Relaxed structures: Ba3LaTi4O12

In Ba3LaTi4O12, one Ba atom in 6 (site 2 of 3) was replaced by Sr, Cs or Hf. All runs used one cell of 40 atoms, in which the atoms and the lattice relaxed.

Ba3LaTi4O12 (P4/mmm), relaxed in r2SCAN:
{"group": "P4/mmm", "cell": {"a": 5.634, "c": 7.935}, "sites": [["Ba", "1a", 0, 0, 0], ["Ba", "1b", 0, 0, 0.5], ["Ba", "1c", 0.5, 0.5, 0], ["La", "1d", 0.5, 0.5, 0.5], ["O", "2e", 0, 0.5, 0.5], ["O", "2f", 0, 0.5, 0], ["O", "8r", 0.2554, 0.2554, 0.2588], ["Ti", "4i", 0, 0.5, 0.2516]]}

Ba3LaTi4O12 (P4/mmm), relaxed in r2SCAN+rVV10:
{"group": "P4/mmm", "cell": {"a": 5.617, "c": 7.914}, "sites": [["Ba", "1a", 0, 0, 0], ["Ba", "1b", 0, 0, 0.5], ["Ba", "1c", 0.5, 0.5, 0], ["La", "1d", 0.5, 0.5, 0.5], ["O", "2e", 0, 0.5, 0.5], ["O", "2f", 0, 0.5, 0], ["O", "8r", 0.2554, 0.2554, 0.2587], ["Ti", "4i", 0, 0.5, 0.2514]]}

Sr substituting for Ba (site 2 of 3) in Ba3LaTi4O12 (P4/mmm), 1 in 6, relaxed in r2SCAN:
{"group": "I4/mmm", "cell": {"a": 7.945, "c": 15.834}, "sites": [["Ba", "2a", 0, 0, 0], ["Ba", "4d", 0, 0.5, 0.25], ["Ba", "4e", 0, 0, 0.2493], ["La", "4c", 0, 0.5, 0], ["O", "8f", 0.25, 0.25, 0.25], ["O", "8h", 0.2471, 0.2471, 0.5], ["O", "16n", 0, 0.2513, 0.3805], ["O", "16n", 0, 0.2573, 0.1198], ["Sr", "2b", 0, 0, 0.5], ["Ti", "16m", 0.2485, 0.2485, 0.3764]]}

Sr substituting for Ba (site 2 of 3) in Ba3LaTi4O12 (P4/mmm), 1 in 6, relaxed in PBEsol:
{"group": "I4/mmm", "cell": {"a": 7.895, "c": 15.74}, "sites": [["Ba", "2a", 0, 0, 0], ["Ba", "4d", 0, 0.5, 0.25], ["Ba", "4e", 0, 0, 0.2495], ["La", "4c", 0, 0.5, 0], ["O", "8f", 0.25, 0.25, 0.25], ["O", "8h", 0.2474, 0.2474, 0.5], ["O", "16n", 0, 0.2516, 0.3805], ["O", "16n", 0, 0.2571, 0.1199], ["Sr", "2b", 0, 0, 0.5], ["Ti", "16m", 0.2487, 0.2487, 0.3763]]}

Sr substituting for Ba (site 2 of 3) in Ba3LaTi4O12 (P4/mmm), 1 in 6, relaxed in r2SCAN+rVV10:
{"group": "I4/mmm", "cell": {"a": 7.922, "c": 15.791}, "sites": [["Ba", "2a", 0, 0, 0], ["Ba", "4d", 0, 0.5, 0.25], ["Ba", "4e", 0, 0, 0.2493], ["La", "4c", 0, 0.5, 0], ["O", "8f", 0.25, 0.25, 0.25], ["O", "8h", 0.2471, 0.2471, 0.5], ["O", "16n", 0, 0.2513, 0.3805], ["O", "16n", 0, 0.2572, 0.1199], ["Sr", "2b", 0, 0, 0.5], ["Ti", "16m", 0.2485, 0.2485, 0.3763]]}

Cs substituting for Ba (site 2 of 3) in Ba3LaTi4O12 (P4/mmm), 1 in 6, relaxed in r2SCAN:
40
Lattice="-5.7679 5.7677 0.0001 5.6315 5.6313 -0.0001 0.0683 -5.6994 -7.9116" pbc="T T T"
O 0.014 -2.818 -7.907
O 2.815 -0.017 -7.909
O -2.884 0.051 -7.902
Ba 2.844 2.785 -7.905
Ba -2.856 2.852 -7.907
O -0.054 2.882 -7.903
Ba -0.052 5.682 -7.875
Ti 0.122 -2.894 -5.918
O -1.489 -1.367 -5.876
O 1.391 -1.395 -5.89
Ti -2.787 -0.061 -5.923
Ti 2.893 -0.123 -5.919
O -1.489 1.485 -5.894
O 1.363 1.485 -5.878
O 4.155 1.471 -5.903
O -4.277 1.638 -5.886
Ti 0.059 2.784 -5.923
O 1.413 4.215 -5.908
O -1.641 4.274 -5.887
La 2.993 2.638 -3.951
Cs -0.05 5.679 -3.95
Ba 0.024 -0.027 -3.95
O 2.751 0.104 -3.949
O -2.807 0.154 -3.949
La -2.699 2.695 -3.949
O -0.158 2.804 -3.949
O 5.525 2.877 -3.949
O -1.489 1.486 -2.005
O 1.362 1.485 -2.021
Ti 0.059 2.783 -1.979
O 1.414 4.215 -1.992
O -1.64 4.274 -2.012
O 4.144 4.265 -2.022
O -4.375 4.373 -2.009
Ti -2.875 5.644 -1.984
Ti 2.846 5.568 -1.977
O -1.612 7.241 -1.997
O 1.354 7.269 -2.013
Ti -0.015 8.503 -1.983
Ba -0.053 5.681 -0.026

Cs substituting for Ba (site 2 of 3) in Ba3LaTi4O12 (P4/mmm), 1 in 6, relaxed in PBEsol (doubtful: this method may have relaxed the cell to another structure than the given one):
40
Lattice="-5.6204 5.6206 -0.0001 5.6067 5.6069 0 0.0068 -5.6137 -7.8884" pbc="T T T"
O 0.001 -2.782 -7.882
O -2.835 0.003 -7.885
O 2.779 -0.003 -7.882
Ba -2.808 2.805 -7.883
O -0.006 2.832 -7.885
Ba 2.806 2.798 -7.882
Ba -0.011 5.615 -7.86
Ti 0.029 -2.817 -5.898
O -1.437 -1.393 -5.861
Ti -2.791 -0.026 -5.899
Ti 2.813 -0.033 -5.898
O -1.434 1.432 -5.886
O 1.391 1.435 -5.861
O -4.162 1.507 -5.877
O 4.123 1.482 -5.894
Ti 0.022 2.788 -5.899
O 1.461 4.144 -5.865
O -1.51 4.16 -5.878
O 1.401 -1.403 -5.839
Ba 0.007 -0.011 -3.938
O -2.742 0.097 -3.939
O 2.739 0.091 -3.939
La -2.723 2.718 -3.937
O -0.099 2.739 -3.939
La 2.893 2.709 -3.937
O 5.513 2.865 -3.939
Cs -0.001 5.605 -3.938
O -1.433 1.431 -1.991
O 1.392 1.435 -2.017
Ti 0.021 2.788 -1.976
O 1.462 4.143 -2.012
O -4.219 4.217 -2.039
O -1.509 4.159 -2
O 4.169 4.213 -2.017
Ti -2.808 5.588 -1.977
Ti 2.815 5.581 -1.975
O -1.497 7.102 -1.983
O 1.446 7.114 -2.001
Ti 0.015 8.411 -1.977
Ba -0.011 5.615 -0.016

Hf substituting for Ba (site 2 of 3) in Ba3LaTi4O12 (P4/mmm), 1 in 6, relaxed in r2SCAN (doubtful: the result may have an error that comes from the set-up or the analysis):
40
Lattice="-5.6525 5.6525 -0.039 5.6063 5.6063 0 -0.0041 -5.6022 -7.9259" pbc="T T T"
O 0.013 -2.823 -7.893
O 2.823 -0.013 -7.893
Ti -0.004 -2.704 -5.988
O -1.314 -1.281 -5.957
Ti 2.704 0.004 -5.988
O 1.281 1.314 -5.957
Ti -2.863 0.002 -5.915
Ti -0.003 2.863 -5.915
O 1.553 4.053 -5.926
O 1.569 -1.569 -5.813
O -1.655 1.655 -5.845
O -4.564 1.158 -5.689
O 4.049 1.557 -5.734
O -1.158 4.563 -5.689
Hf -0.602 6.208 -4.3
Ba -0.007 0.007 -3.953
O 0.05 2.784 -3.976
O 2.822 5.556 -3.976
O -2.705 5.719 -4.028
O -0.113 8.311 -4.028
La -2.761 2.761 -3.906
La 2.604 3.002 -3.919
O -1.245 6.851 -2.309
O -1.387 1.387 -2.055
O 1.53 1.471 -2.064
O -1.491 4.126 -2.107
O 4.135 4.076 -2.064
O -4.236 4.236 -2.15
O 1.48 7.097 -2.107
Ti -0.002 2.828 -2.032
O 1.382 4.224 -2.023
Ti -2.83 5.608 -2.024
Ti 2.778 5.608 -2.032
Ti -0.002 8.436 -2.024
Ba -5.635 5.635 -0.07
Ba -0.036 5.642 -0.109
O -2.838 5.676 -0.056
Ba -2.834 8.44 -0.07
O -0.07 8.444 -0.056
Ba -2.815 2.814 -0.029

Hf substituting for Ba (site 2 of 3) in Ba3LaTi4O12 (P4/mmm), 1 in 6, relaxed in PBEsol (doubtful: the result may have an error that comes from the set-up or the analysis):
40
Lattice="-5.6091 5.6091 -0.0373 5.5719 5.5719 0 -0.0073 -5.5646 -7.8819" pbc="T T T"
O 0.011 -2.81 -7.854
O 2.81 -0.011 -7.854
Ti -0.002 -2.692 -5.953
Ti 2.692 0.002 -5.953
O -1.295 -1.261 -5.929
Ti -2.838 0.003 -5.888
O 1.26 1.295 -5.929
Ti -0.004 2.838 -5.888
O 1.553 4.018 -5.896
O 1.569 -1.569 -5.788
O -1.65 1.649 -5.814
O -4.537 1.143 -5.667
O 4.005 1.567 -5.695
O -1.143 4.537 -5.667
Hf -0.593 6.164 -4.272
O 0.049 2.765 -3.954
O 2.806 5.523 -3.954
O -2.692 5.665 -4.002
O -0.094 8.264 -4.002
Ba -0.006 0.005 -3.931
La -2.739 2.738 -3.876
La 2.581 2.991 -3.895
O -1.227 6.799 -2.291
O 1.523 1.466 -2.053
O 4.106 4.049 -2.053
O -1.484 4.089 -2.087
O -4.21 4.21 -2.126
O 1.483 7.056 -2.087
O -1.369 1.369 -2.043
Ti 0.002 2.802 -2.014
O 1.372 4.199 -2.007
Ti -2.805 5.566 -2.012
Ti 2.77 5.57 -2.014
Ti 0.006 8.376 -2.012
Ba -5.588 5.588 -0.07
Ba -0.028 5.599 -0.11
Ba -2.809 8.381 -0.073
Ba -2.792 2.792 -0.026
O -2.814 5.639 -0.049
O -0.067 8.385 -0.049

Hf substituting for Ba (site 2 of 3) in Ba3LaTi4O12 (P4/mmm), 1 in 6, relaxed in r2SCAN+rVV10 (doubtful: the result may have an error that comes from the set-up or the analysis):
40
Lattice="-5.6327 5.6327 -0.036 5.588 5.588 0 -0.0027 -5.5854 -7.9038" pbc="T T T"
O 0.017 -2.811 -7.874
O 2.811 -0.018 -7.874
Ti -0.003 -2.705 -5.971
Ti 2.705 0.002 -5.971
O -1.312 -1.284 -5.941
Ti -2.85 0.002 -5.9
O 1.284 1.312 -5.941
Ti -0.002 2.85 -5.9
O 1.545 4.043 -5.909
O 1.568 -1.568 -5.785
O -1.64 1.64 -5.837
O -4.537 1.162 -5.665
O 4.05 1.537 -5.734
O -1.162 4.536 -5.665
Hf -0.589 6.176 -4.265
O 0.049 2.771 -3.965
O 2.817 5.539 -3.965
O -2.691 5.723 -4.011
O -0.135 8.279 -4.011
Ba -0.005 0.005 -3.944
La -2.749 2.749 -3.899
La 2.606 2.982 -3.915
O -1.245 6.833 -2.279
O 1.519 1.464 -2.053
O -1.48 4.122 -2.111
O 4.124 4.069 -2.053
O -4.219 4.218 -2.148
O 1.466 7.067 -2.111
O -1.386 1.386 -2.045
Ti -0.001 2.818 -2.026
O 1.377 4.211 -2.024
Ti -2.821 5.592 -2.012
Ti 2.77 5.588 -2.026
Ti -0.005 8.409 -2.012
Ba -5.619 5.618 -0.064
Ba -0.034 5.622 -0.102
O -2.832 5.653 -0.051
Ba -2.824 8.412 -0.067
O -0.065 8.42 -0.051
Ba -2.804 2.804 -0.029
